Relaxed structures from a DFT study of the aqueous equilibrium [Ta(C2O4)(OH)3(H2O)] + C2H2O4 ⇌ [TaO(C2HO4)(C2O4)(H2O)2] + H2O; ligand, in any protonation state: oxalate

They can include metastable forms and fragments. Learned potentials proposed many of the starting structures.

A dissolved species (4 C, 5 H, 11 O and 1 Ta atoms, singlet), relaxed in B3LYP-D4 in a continuum of water:
21
pbc="F F F"
Ta 0.305 -0.156 0.329
O -1.648 -0.763 0.76
C -2.661 -0.166 0.206
O -3.834 -0.455 0.35
C -2.204 1.021 -0.697
O -0.898 1.149 -0.68
O -2.976 1.713 -1.322
O 1.865 -0.24 -1.011
C 1.928 -1.121 -1.977
O 2.824 -1.221 -2.786
C 0.683 -2.037 -1.951
O -0.118 -1.702 -0.976
O 0.501 -2.938 -2.743
O 1.617 1.562 0.576
O -0.353 1.011 2.15
O 1.033 -1.236 1.655
H 2.247 1.72 -0.151
H 1.293 2.422 0.898
H -0.905 1.801 2.01
H 0.319 1.249 2.812
H 0.982 -1.61 2.548

A dissolved species (4 C, 7 H, 12 O and 1 Ta atoms, singlet), relaxed in B3LYP-D4 in a continuum of water:
24
pbc="F F F"
Ta -0.129 0.235 -0.215
O -0.599 0.818 1.684
C 0.287 0.933 2.64
O 0.055 1.322 3.766
C 1.697 0.5 2.162
O 1.694 0.182 0.908
O 2.659 0.48 2.911
O -3.265 -2.379 0.664
C -2.207 -1.818 0.438
O -2.053 -0.564 0.155
C -0.851 -2.571 0.461
O 0.144 -1.758 0.22
O -0.753 -3.76 0.683
O 0.806 2.339 -0.106
O 1.56 0.1 -1.592
O -1.228 1.512 -1.148
O -0.736 -0.919 -2.107
H 0.44 2.939 -0.778
H 1.773 2.431 -0.134
H 1.451 0.322 -2.533
H 2.42 0.448 -1.294
H -2.093 1.246 -1.5
H -0.908 -0.383 -2.9
H -0.165 -1.655 -2.387

A dissolved species (4 C, 5 H, 11 O and 1 Ta atoms, singlet), relaxed in B3LYP-D4 in a continuum of water:
21
pbc="F F F"
Ta 0.075 -0.503 -0.435
O 0.346 -0.931 1.76
C 1.36 -0.488 2.31
O 1.68 -0.676 3.542
C 2.312 0.353 1.44
O 1.848 0.437 0.238
O 3.334 0.84 1.88
O 0.783 0.622 -2.031
C 0.067 0.839 -3.097
O 0.419 1.474 -4.074
C -1.334 0.186 -2.981
O -1.47 -0.436 -1.847
O -2.175 0.269 -3.857
O -1.755 -1.324 0.445
O 0.77 -2.045 -0.857
O -0.848 1.464 0.392
H -1.676 1.433 0.899
H -1.896 -1.294 1.407
H 1.023 -1.229 4.017
H -2.592 -1.093 0.004
H -0.271 2.101 0.846

A dissolved species (4 C, 3 H, 10 O and 1 Ta atoms, singlet), relaxed in B3LYP-D4 in a continuum of water:
18
pbc="F F F"
Ta -0.367 0.004 -0.374
O 0.17 -1.932 -0.665
C 1.395 -2.346 -0.419
O 1.802 -3.477 -0.548
C 2.293 -1.168 0.064
O 1.603 -0.052 0.121
O 3.461 -1.298 0.347
O -0.673 1.772 0.577
C -1.209 1.815 1.776
O -1.423 2.806 2.431
C -1.555 0.377 2.27
O -1.208 -0.519 1.363
O -2.066 0.141 3.336
O 0.48 1.173 -1.947
O -1.821 -0.172 -1.516
H 1.313 1.668 -1.836
H -0.084 1.652 -2.58
H -2.112 -0.446 -2.4

A dissolved species with 12 outer waters (4 C, 29 H, 23 O and 1 Ta atoms, singlet), relaxed in B3LYP-D4 in a continuum of water:
57
pbc="F F F"
Ta 0.09 -0.733 0.582
O -1.457 -2.154 0.761
C -2.486 -2.117 -0.026
O -3.418 -2.902 -0.031
C -2.421 -0.914 -1.012
O -1.371 -0.174 -0.793
O -3.257 -0.718 -1.874
O 1.866 -0.274 -0.364
C 2.452 -1.059 -1.217
O 3.486 -0.818 -1.811
C 1.638 -2.354 -1.407
O 0.557 -2.336 -0.695
O 1.989 -3.257 -2.15
O 0.379 1.346 0.669
O -1.363 0.035 2.102
O 0.939 -1.387 2.086
H 1.316 1.839 0.618
H -0.298 1.945 1.021
H -2.19 0.546 1.775
H -0.958 0.576 2.8
H 0.757 -1.871 2.978
O -0.412 -4.444 -3.01
H 0.487 -4.23 -2.681
H -0.271 -5.086 -3.722
O 3.528 0.365 2.187
H 2.743 -0.213 2.211
H 3.706 0.58 3.116
O -3.436 1.311 1.27
H -3.105 1.899 0.548
H -3.805 1.902 1.945
O -0.863 -1.88 -4.164
H -0.254 -1.23 -3.764
H -0.684 -2.737 -3.723
O 2.617 2.416 0.604
H 2.646 3.299 1.056
H 3.087 1.77 1.189
O 0.503 0.541 -3.474
H 1.114 1.109 -2.964
H -0.378 0.974 -3.447
O 0.349 -2.614 4.226
H 0.695 -2.193 5.028
H -0.632 -2.454 4.237
O 2.672 2.057 -2.249
H 2.643 2.253 -1.29
H 3.206 1.245 -2.29
O -2.2 1.43 -3.562
H -2.278 2.128 -2.886
H -2.606 0.658 -3.118
O -2.214 2.555 -0.857
H -1.573 3.243 -0.621
H -1.694 1.729 -0.905
O -2.277 -2.053 3.866
H -2.094 -1.353 3.206
H -2.735 -1.602 4.591
O 2.701 4.854 1.798
H 2.546 5.572 1.163
H 2.018 4.976 2.476

A dissolved species with 12 outer waters (4 C, 29 H, 23 O and 1 Ta atoms, singlet), relaxed in B3LYP-D4 in a continuum of water:
57
pbc="F F F"
Ta -0.023 -1.174 0.164
O -1.859 -1.835 0.846
C -2.994 -1.383 0.367
O -4.098 -1.746 0.714
C -2.752 -0.308 -0.725
O -1.49 -0.038 -0.859
O -3.663 0.191 -1.364
O 0.631 -1.538 -1.752
C 0.97 -2.734 -2.157
O 1.496 -2.991 -3.221
C 0.611 -3.799 -1.091
O 0.076 -3.238 -0.044
O 0.808 -4.987 -1.249
O 1.053 0.563 -0.503
O -0.445 0.219 1.705
O 1.466 -1.485 1.306
H 1.979 0.387 -0.931
H 1.162 1.285 0.136
H -1.363 0.718 1.802
H 0.298 0.652 2.179
H 1.862 -0.753 1.859
O 3.341 0.128 -1.512
H 3.146 0.008 -2.478
H 3.55 -0.777 -1.167
O -3.476 0.205 4.273
H -3.121 0.613 5.078
H -2.95 -0.624 4.151
O 2.113 0.764 2.551
H 2.758 1.208 1.94
H 2.489 0.823 3.443
O 2.558 -0.358 -4.101
H 1.683 0.079 -4.158
H 2.319 -1.296 -3.968
O -2.426 1.904 -3.372
H -1.966 2.461 -2.712
H -2.957 1.305 -2.808
O -2.692 1.268 1.899
H -2.656 2.25 1.792
H -3.033 1.049 2.802
O -2.373 3.873 1.174
H -1.859 3.588 0.38
H -1.743 4.37 1.719
O 3.873 1.814 0.755
H 3.748 2.751 0.538
H 3.787 1.343 -0.099
O 3.596 -2.342 -0.384
H 2.913 -2.174 0.298
H 4.404 -2.549 0.109
O -1.084 2.833 -1.042
H -0.153 3.082 -1.145
H -1.068 1.865 -0.904
O -0.22 0.231 -3.932
H -0.978 0.837 -3.768
H -0.133 -0.292 -3.116
O -2.046 -2.105 3.73
H -1.924 -2.088 2.76
H -1.148 -2.053 4.089

A dissolved species with 12 outer waters (4 C, 29 H, 23 O and 1 Ta atoms, singlet), relaxed in B3LYP-D4 in a continuum of water:
57
pbc="F F F"
Ta 0.843 -0.162 -0.825
O 0.806 -0.849 1.237
C 1.843 -0.834 1.931
O 1.899 -1.227 3.135
C 3.09 -0.292 1.213
O 2.79 0.062 0.012
O 4.186 -0.228 1.747
O 1.998 0.895 -2.232
C 1.455 1.527 -3.22
O 2.048 2.156 -4.085
C -0.086 1.403 -3.195
O -0.488 0.672 -2.21
O -0.811 1.946 -4.018
O -1.176 -0.679 -0.241
O 1.134 -1.764 -1.512
O 0.492 1.821 0.219
H -0.466 1.942 0.468
H -1.294 -1.431 0.415
H 0.918 -1.502 3.476
H -1.873 -0.798 -0.965
H 0.99 1.951 1.077
O -1.011 -2.749 -3.158
H -1.749 -2.178 -2.861
H -0.253 -2.446 -2.622
O -3.735 2.915 -0.789
H -3.66 2.414 -1.636
H -4.677 2.881 -0.561
O 0.638 -3.927 0.204
H 0.435 -4.717 -0.32
H 0.847 -3.227 -0.455
O -1.408 -2.717 1.453
H -0.703 -3.283 1.031
H -2.231 -3.228 1.41
O -0.452 -1.724 3.771
H -0.624 -2.288 4.542
H -0.87 -2.165 2.981
O -3.008 -1.024 -2.077
H -3.84 -1.388 -1.739
H -3.233 -0.154 -2.495
O -0.885 1.157 3.559
H -1.404 1.338 2.748
H -0.851 0.183 3.637
O -3.415 1.457 -3.135
H -4.082 1.593 -3.826
H -2.547 1.678 -3.548
O 1.562 1.963 2.645
H 0.71 1.714 3.088
H 1.8 2.833 2.999
O -2.071 1.696 0.997
H -2 0.794 0.627
H -2.715 2.163 0.405
O 4.753 -0.329 4.525
H 4.494 -0.343 3.581
H 3.94 -0.562 4.998
O 4.866 2.181 -3.852
H 5.187 2.695 -4.608
H 3.889 2.183 -3.948
